Relaxed structures from a DFT study of Fe on Si's site at the perfect screw dislocation in Si (Fd-3m)

They can include metastable forms and reference structures, such as a clean host or a free molecule. Learned potentials proposed many of the starting structures, and made any amorphous part.

The defect in the perfect supercell (FeSi575, net moment 4 μB), relaxed in r2SCAN:
576
Lattice="20.0042 -18.8602 0 20.0042 18.8602 0 0 0 15.3993" pbc="T T T"
Si 20.005 -16.501 0.001
Si 22.228 -15.717 0.001
Si 15.56 -13.356 0.001
Si 22.227 -13.359 0.001
Si 17.783 -12.571 0
Si 24.449 -12.576 0.001
Si 11.113 -10.215 0
Si 17.782 -10.214 0
Si 24.448 -10.218 0.002
Si 13.336 -9.429 0
Si 20.005 -9.428 0
Si 26.672 -9.435 0.001
Si 13.336 -7.072 0
Si 20.008 -7.071 0
Si 26.685 -7.077 -0.001
Si 8.89 -6.287 0
Si 15.56 -6.286 0
Si 22.232 -6.286 -0.001
Si 8.891 -3.93 0
Si 15.56 -3.929 0
Si 22.232 -3.929 0
Si 35.565 -3.919 0.002
Si 4.444 -3.145 0
Si 11.114 -3.144 0
Si 17.783 -3.142 0
Si 24.456 -3.145 -0.001
Si 4.445 -0.788 0
Si 11.114 -0.787 0
Si 17.783 -0.785 0
Si 24.454 -0.787 0
Si 31.126 -0.789 0.002
Si 37.789 -0.781 0.001
Si 0.003 0.002 0.001
Si 6.668 -0.003 0
Si 13.337 -0.001 0
Si 20.006 0.001 0
Si 26.677 -0.003 -0.001
Si 33.346 0.006 0.001
Si 6.666 2.353 0
Si 13.336 2.357 0
Si 20.004 2.359 -0.001
Si 26.675 2.355 0
Si 33.342 2.362 0.002
Si 8.889 3.138 0.001
Si 15.557 3.147 -0.001
Si 22.227 3.144 0
Si 28.897 3.142 -0.001
Si 35.566 3.147 0.001
Si 8.887 5.493 0.001
Si 22.225 5.501 -0.001
Si 28.895 5.5 -0.001
Si 11.11 6.278 0.003
Si 17.776 6.291 -0.001
Si 24.448 6.286 0
Si 31.117 6.287 0
Si 11.105 8.633 0.004
Si 24.447 8.644 -0.001
Si 19.997 9.432 -0.001
Si 26.67 9.43 0
Si 13.286 11.813 0.046
Si 26.671 11.787 -0.001
Si 22.225 14.93 -0.001
Si 17.784 15.721 0.002
Si 18.894 -15.715 1.925
Si 18.893 -13.358 1.925
Si 25.56 -13.362 1.926
Si 14.448 -12.571 1.925
Si 21.116 -12.573 1.926
Si 14.448 -10.214 1.925
Si 21.115 -10.215 1.925
Si 27.781 -10.22 1.927
Si 10.001 -9.43 1.925
Si 16.671 -9.429 1.925
Si 23.338 -9.43 1.926
Si 10.001 -7.073 1.925
Si 16.672 -7.071 1.925
Si 23.342 -7.073 1.923
Si 30.004 -7.077 1.935
Si 12.225 -6.287 1.925
Si 18.895 -6.286 1.924
Si 25.567 -6.289 1.923
Si 5.556 -3.931 1.925
Si 12.226 -3.93 1.925
Si 18.896 -3.928 1.925
Si 25.57 -3.931 1.923
Si 32.232 -3.924 1.933
Si 27.797 -3.151 1.917
Si 7.779 -3.145 1.925
Si 14.449 -3.143 1.925
Si 21.119 -3.143 1.924
Si 34.454 -3.138 1.928
Si 1.113 -0.786 1.926
Si 7.78 -0.788 1.925
Si 14.449 -0.786 1.925
Si 21.118 -0.785 1.924
Si 27.79 -0.791 1.923
Si 34.455 -0.781 1.927
Si 3.335 -0.001 1.925
Si 10.002 -0.003 1.925
Si 16.671 0.001 1.924
Si 23.341 -0.001 1.924
Si 30.011 0 1.925
Si 36.677 0.004 1.926
Si 3.334 2.356 1.925
Si 10.002 2.354 1.926
Si 16.669 2.36 1.923
Si 23.339 2.357 1.924
Si 30.008 2.358 1.925
Si 36.676 2.361 1.926
Si 5.556 3.141 1.925
Si 12.225 3.139 1.926
Si 18.892 3.145 1.924
Si 25.562 3.142 1.924
Si 32.23 3.146 1.926
Si 12.223 5.496 1.926
Si 18.89 5.503 1.923
Si 25.561 5.5 1.924
Si 32.229 5.503 1.926
Si 7.778 6.283 1.926
Si 14.442 6.29 1.922
Si 21.113 6.288 1.924
Si 27.783 6.286 1.924
Si 14.437 8.65 1.92
Si 21.111 8.645 1.923
Si 27.782 8.644 1.924
Si 9.999 9.426 1.928
Si 16.659 9.437 1.92
Si 23.335 9.43 1.924
Si 16.655 11.795 1.918
Si 23.334 11.787 1.923
Si 18.883 12.576 1.921
Si 25.558 12.572 1.924
Si 18.894 14.933 1.925
Si 21.117 15.717 1.925
Si 32.22 -6.28 1.969
Si 11.113 -10.215 3.85
Si 13.336 -9.429 3.85
Si 13.337 -7.072 3.85
Si 20.006 -7.072 3.849
Si 8.889 -6.288 3.85
Si 15.56 -6.286 3.85
Si 22.23 -6.286 3.849
Si 8.891 -3.93 3.85
Si 15.561 -3.929 3.85
Si 22.232 -3.929 3.849
Si 4.446 -3.145 3.85
Si 11.114 -3.145 3.85
Si 17.784 -3.142 3.85
Si 24.456 -3.145 3.848
Si 4.446 -0.787 3.85
Si 11.114 -0.788 3.85
Si 17.783 -0.784 3.849
Si 24.453 -0.787 3.849
Si 6.669 -0.002 3.85
Si 13.337 -0.002 3.85
Si 20.006 0.001 3.85
Si 26.677 -0.003 3.848
Si 20.004 2.359 3.849
Si 26.674 2.355 3.849
Si 15.558 3.144 3.848
Si 22.227 3.143 3.85
Si 28.896 3.144 3.85
Si 15.556 5.503 3.848
Si 22.225 5.501 3.849
Si 28.895 5.501 3.85
Si 17.778 6.29 3.848
Si 24.448 6.285 3.85
Si 17.774 8.648 3.846
Si 24.447 8.643 3.849
Si 19.999 9.431 3.848
Si 26.67 9.429 3.85
Si 19.998 11.789 3.846
Si 26.67 11.787 3.849
Si 22.223 12.573 3.848
Si 22.227 14.931 3.85
Si 20.005 -16.502 3.85
Si 22.227 -15.717 3.85
Si 15.559 -13.357 3.85
Si 22.226 -13.36 3.85
Si 17.782 -12.572 3.85
Si 24.449 -12.575 3.85
Si 17.782 -10.215 3.85
Si 24.448 -10.217 3.851
Si 20.004 -9.429 3.85
Si 26.67 -9.432 3.851
Si 26.669 -7.074 3.852
Si 28.89 -6.288 3.854
Si 28.898 -3.93 3.85
Si 35.564 -3.925 3.851
Si 31.118 -3.137 3.853
Si 31.119 -0.781 3.852
Si 37.787 -0.784 3.85
Si 0.001 0.001 3.85
Si 33.342 0.004 3.851
Si 6.668 2.355 3.85
Si 13.336 2.355 3.85
Si 33.341 2.361 3.85
Si 8.89 3.14 3.85
Si 35.564 3.146 3.85
Si 8.889 5.498 3.85
Si 11.112 6.283 3.85
Si 31.117 6.288 3.85
Si 11.11 8.641 3.852
Si 13.332 9.43 3.851
Si 13.337 11.787 3.871
Si 15.556 12.577 3.851
Si 17.783 15.719 3.85
Si 18.893 -15.716 5.775
Si 18.893 -13.358 5.775
Si 25.56 -13.361 5.775
Si 14.447 -12.571 5.775
Si 21.115 -12.573 5.775
Si 14.447 -10.214 5.775
Si 21.115 -10.216 5.775
Si 27.782 -10.218 5.775
Si 10.001 -9.43 5.775
Si 16.67 -9.429 5.775
Si 23.337 -9.43 5.775
Si 10.001 -7.073 5.775
Si 16.672 -7.071 5.775
Si 23.337 -7.073 5.775
Si 30.004 -7.074 5.776
Si 12.225 -6.287 5.775
Si 18.896 -6.285 5.775
Si 25.558 -6.287 5.776
Si 32.223 -6.282 5.774
Si 5.557 -3.931 5.774
Si 12.226 -3.93 5.775
Si 18.896 -3.928 5.775
Si 25.564 -3.93 5.776
Si 32.23 -3.925 5.775
Si 7.78 -3.145 5.775
Si 14.449 -3.144 5.775
Si 21.12 -3.143 5.775
Si 27.786 -3.144 5.776
Si 34.452 -3.14 5.775
Si 1.113 -0.786 5.775
Si 7.78 -0.788 5.775
Si 14.449 -0.787 5.775
Si 21.118 -0.785 5.775
Si 27.786 -0.787 5.775
Si 34.453 -0.783 5.775
Si 3.335 0 5.775
Si 10.003 -0.002 5.775
Si 16.671 0.001 5.774
Si 23.342 -0.001 5.775
Si 30.007 0.004 5.775
Si 36.676 0.002 5.775
Si 3.334 2.357 5.775
Si 10.002 2.355 5.775
Si 16.67 2.359 5.774
Si 23.339 2.357 5.775
Si 30.007 2.36 5.775
Si 36.675 2.36 5.775
Si 5.557 3.142 5.775
Si 12.225 3.141 5.775
Si 18.892 3.146 5.774
Si 25.563 3.141 5.775
Si 32.229 3.146 5.775
Si 12.223 5.498 5.775
Si 18.89 5.504 5.774
Si 25.56 5.499 5.775
Si 32.229 5.503 5.775
Si 7.778 6.285 5.775
Si 14.446 6.285 5.774
Si 21.113 6.288 5.774
Si 27.783 6.286 5.775
Si 14.445 8.641 5.774
Si 21.11 8.645 5.774
Si 27.782 8.644 5.775
Si 9.999 9.428 5.775
Si 16.666 9.432 5.774
Si 23.334 9.429 5.774
Si 16.671 11.79 5.774
Si 23.334 11.787 5.774
Si 18.893 12.575 5.774
Si 25.558 12.572 5.774
Si 18.894 14.933 5.774
Si 21.116 15.717 5.774
Si 20.005 -16.502 7.7
Si 22.227 -15.717 7.7
Si 15.559 -13.357 7.7
Si 22.226 -13.36 7.7
Si 17.782 -12.572 7.7
Si 24.449 -12.575 7.7
Si 11.113 -10.215 7.7
Si 17.782 -10.214 7.7
Si 24.448 -10.217 7.7
Si 13.336 -9.429 7.7
Si 20.004 -9.429 7.7
Si 26.671 -9.432 7.699
Si 13.337 -7.072 7.7
Si 20.007 -7.071 7.701
Si 26.67 -7.074 7.699
Si 8.889 -6.288 7.7
Si 15.56 -6.286 7.7
Si 22.23 -6.286 7.702
Si 28.891 -6.289 7.699
Si 8.891 -3.93 7.7
Si 15.561 -3.929 7.7
Si 22.232 -3.929 7.702
Si 28.898 -3.931 7.701
Si 35.564 -3.926 7.698
Si 4.446 -3.144 7.699
Si 11.114 -3.145 7.7
Si 17.784 -3.142 7.7
Si 24.456 -3.145 7.703
Si 31.119 -3.138 7.699
Si 4.446 -0.787 7.699
Si 11.114 -0.788 7.699
Si 17.783 -0.784 7.7
Si 24.453 -0.787 7.701
Si 31.119 -0.782 7.699
Si 37.787 -0.784 7.699
Si 0.001 0.001 7.699
Si 6.669 -0.002 7.699
Si 13.337 -0.002 7.699
Si 20.006 0.001 7.7
Si 26.677 -0.004 7.703
Si 33.342 0.003 7.699
Si 6.668 2.355 7.699
Si 13.336 2.355 7.699
Si 20.004 2.359 7.7
Si 26.674 2.355 7.701
Si 33.341 2.361 7.7
Si 8.89 3.141 7.699
Si 15.558 3.143 7.7
Si 22.227 3.143 7.7
Si 28.896 3.143 7.701
Si 35.564 3.146 7.7
Si 8.89 5.498 7.699
Si 15.557 5.501 7.7
Si 22.225 5.501 7.7
Si 28.895 5.501 7.701
Si 11.112 6.283 7.699
Si 17.778 6.29 7.7
Si 24.448 6.286 7.7
Si 31.117 6.288 7.7
Si 11.111 8.641 7.698
Si 17.775 8.648 7.701
Si 24.447 8.643 7.7
Si 13.332 9.43 7.697
Si 19.999 9.431 7.7
Si 26.67 9.429 7.7
Si 13.338 11.786 7.677
Si 20 11.788 7.7
Si 26.67 11.787 7.7
Si 15.557 12.577 7.696
Si 22.224 12.573 7.7
Si 22.227 14.931 7.699
Si 17.783 15.719 7.699
Si 18.894 -15.715 9.624
Si 18.893 -13.358 9.624
Si 25.56 -13.362 9.624
Si 14.448 -12.571 9.624
Si 21.116 -12.573 9.624
Si 14.448 -10.214 9.624
Si 21.116 -10.215 9.624
Si 27.782 -10.22 9.623
Si 10.001 -9.43 9.625
Si 16.671 -9.429 9.625
Si 23.338 -9.43 9.624
Si 10.001 -7.073 9.624
Si 16.672 -7.071 9.625
Si 23.344 -7.073 9.628
Si 30.007 -7.077 9.618
Si 12.225 -6.287 9.625
Si 18.895 -6.286 9.626
Si 25.57 -6.289 9.629
Si 32.224 -6.283 9.581
Si 5.556 -3.931 9.624
Si 12.226 -3.93 9.624
Si 18.896 -3.928 9.625
Si 25.571 -3.932 9.629
Si 32.233 -3.927 9.619
Si 27.797 -3.151 9.634
Si 7.779 -3.145 9.624
Si 14.449 -3.144 9.625
Si 21.119 -3.143 9.626
Si 34.454 -3.138 9.622
Si 1.113 -0.786 9.624
Si 7.78 -0.788 9.624
Si 14.449 -0.786 9.625
Si 21.118 -0.785 9.625
Si 27.791 -0.792 9.628
Si 34.455 -0.781 9.623
Si 3.335 -0.001 9.624
Si 10.002 -0.003 9.624
Si 16.671 0.001 9.625
Si 23.341 -0.001 9.626
Si 30.011 -0.002 9.627
Si 36.677 0.004 9.624
Si 3.334 2.357 9.624
Si 10.002 2.354 9.624
Si 16.669 2.359 9.626
Si 23.339 2.357 9.625
Si 30.009 2.357 9.626
Si 36.676 2.361 9.624
Si 5.556 3.141 9.624
Si 12.225 3.14 9.623
Si 18.892 3.145 9.625
Si 25.562 3.142 9.626
Si 32.23 3.146 9.624
Si 12.223 5.496 9.623
Si 18.89 5.503 9.625
Si 25.56 5.5 9.625
Si 32.229 5.503 9.624
Si 7.778 6.283 9.624
Si 14.443 6.288 9.624
Si 21.113 6.288 9.625
Si 27.783 6.286 9.625
Si 14.438 8.647 9.625
Si 21.111 8.645 9.625
Si 27.782 8.644 9.625
Si 9.999 9.426 9.622
Si 16.66 9.436 9.626
Si 23.335 9.43 9.625
Si 16.659 11.794 9.627
Si 23.334 11.787 9.626
Si 18.886 12.576 9.625
Si 25.558 12.572 9.625
Si 18.894 14.933 9.623
Si 21.117 15.717 9.623
Si 20.006 -16.501 11.549
Si 22.228 -15.717 11.549
Si 15.56 -13.356 11.549
Si 22.227 -13.359 11.549
Si 17.783 -12.571 11.549
Si 24.449 -12.576 11.549
Si 11.113 -10.215 11.549
Si 17.782 -10.214 11.549
Si 24.449 -10.217 11.549
Si 13.336 -9.429 11.55
Si 20.006 -9.429 11.55
Si 26.673 -9.435 11.549
Si 13.336 -7.072 11.549
Si 8.89 -6.287 11.549
Si 15.559 -6.286 11.55
Si 8.891 -3.93 11.549
Si 15.56 -3.929 11.55
Si 35.565 -3.92 11.547
Si 4.444 -3.145 11.549
Si 11.114 -3.144 11.549
Si 17.783 -3.142 11.55
Si 4.445 -0.788 11.549
Si 11.114 -0.787 11.549
Si 17.783 -0.785 11.55
Si 37.789 -0.781 11.548
Si 0.003 0.002 11.548
Si 6.668 -0.003 11.549
Si 13.337 -0.001 11.549
Si 20.006 0.001 11.55
Si 33.346 0.005 11.549
Si 6.667 2.354 11.549
Si 13.336 2.357 11.549
Si 20.004 2.359 11.55
Si 33.342 2.362 11.548
Si 8.89 3.138 11.548
Si 22.227 3.144 11.55
Si 35.566 3.147 11.549
Si 8.887 5.494 11.548
Si 22.225 5.501 11.55
Si 11.111 6.279 11.546
Si 17.776 6.291 11.55
Si 24.448 6.286 11.55
Si 31.117 6.287 11.55
Si 11.107 8.634 11.545
Si 24.447 8.644 11.55
Si 13.318 9.449 11.547
Si 19.997 9.432 11.55
Si 26.67 9.43 11.55
Si 13.294 11.809 11.501
Si 26.671 11.787 11.55
Si 15.527 12.583 11.55
Si 22.225 14.93 11.549
Si 17.784 15.721 11.547
Si 20.008 -7.071 11.55
Si 26.689 -7.078 11.553
Si 22.232 -6.286 11.551
Si 28.927 -6.302 11.562
Si 22.232 -3.929 11.55
Si 28.919 -3.942 11.56
Si 31.143 -3.157 11.561
Si 24.456 -3.145 11.552
Si 24.454 -0.787 11.55
Si 31.127 -0.792 11.551
Si 26.678 -0.003 11.551
Si 26.675 2.355 11.55
Si 15.557 3.147 11.55
Si 28.897 3.142 11.551
Si 15.553 5.506 11.551
Si 28.895 5.5 11.55
Si 17.773 8.649 11.551
Si 19.995 11.79 11.551
Si 22.22 12.573 11.55
Si 18.9 -15.708 13.474
Si 18.897 -13.352 13.474
Si 25.552 -13.372 13.474
Si 14.448 -12.572 13.474
Si 21.119 -12.57 13.475
Si 14.448 -10.215 13.474
Si 21.118 -10.213 13.475
Si 27.761 -10.247 13.475
Si 10.001 -9.43 13.474
Si 16.671 -9.429 13.475
Si 23.341 -9.429 13.475
Si 10.002 -7.073 13.474
Si 16.672 -7.072 13.475
Si 23.347 -7.072 13.475
Si 30.022 -7.149 13.481
Si 12.225 -6.287 13.474
Si 18.895 -6.286 13.475
Si 25.574 -6.289 13.475
Fe 32.228 -6.279 13.468
Si 5.556 -3.93 13.474
Si 12.226 -3.93 13.474
Si 18.895 -3.928 13.475
Si 25.571 -3.931 13.475
Si 32.299 -3.911 13.48
Si 27.796 -3.15 13.475
Si 7.779 -3.145 13.474
Si 14.448 -3.143 13.474
Si 21.119 -3.143 13.475
Si 34.486 -3.099 13.474
Si 1.11 -0.788 13.474
Si 7.779 -0.787 13.474
Si 14.448 -0.786 13.474
Si 21.118 -0.785 13.474
Si 27.791 -0.791 13.475
Si 34.473 -0.752 13.475
Si 3.332 -0.004 13.474
Si 10.002 -0.002 13.474
Si 16.671 0.001 13.474
Si 23.341 -0.001 13.475
Si 30.014 -0.006 13.475
Si 36.692 0.02 13.474
Si 3.33 2.352 13.474
Si 10.002 2.356 13.474
Si 16.669 2.359 13.474
Si 23.339 2.357 13.474
Si 30.01 2.354 13.475
Si 36.684 2.373 13.474
Si 5.552 3.133 13.474
Si 12.224 3.143 13.474
Si 18.892 3.146 13.474
Si 25.562 3.142 13.475
Si 32.231 3.144 13.475
Si 12.222 5.501 13.474
Si 18.889 5.504 13.474
Si 25.561 5.5 13.474
Si 32.229 5.502 13.474
Si 7.768 6.263 13.475
Si 14.439 6.3 13.474
Si 21.113 6.288 13.474
Si 27.783 6.286 13.474
Si 21.111 8.646 13.474
Si 27.783 8.644 13.474
Si 14.431 8.663 13.473
Si 9.978 9.379 13.474
Si 16.657 9.438 13.473
Si 23.334 9.43 13.474
Si 16.643 11.795 13.472
Si 23.334 11.787 13.474
Si 18.874 12.575 13.474
Si 25.558 12.573 13.474
Si 18.889 14.932 13.474
Si 21.113 15.715 13.474
Si 28.921 -6.301 15.392
Si 28.917 -3.942 15.392
Si 31.141 -3.153 15.392
Si 15.553 5.506 15.396
Si 17.773 8.649 15.396
Si 13.315 9.451 15.396
Si 19.994 11.79 15.396
Si 15.523 12.585 15.392
Si 22.22 12.573 15.398
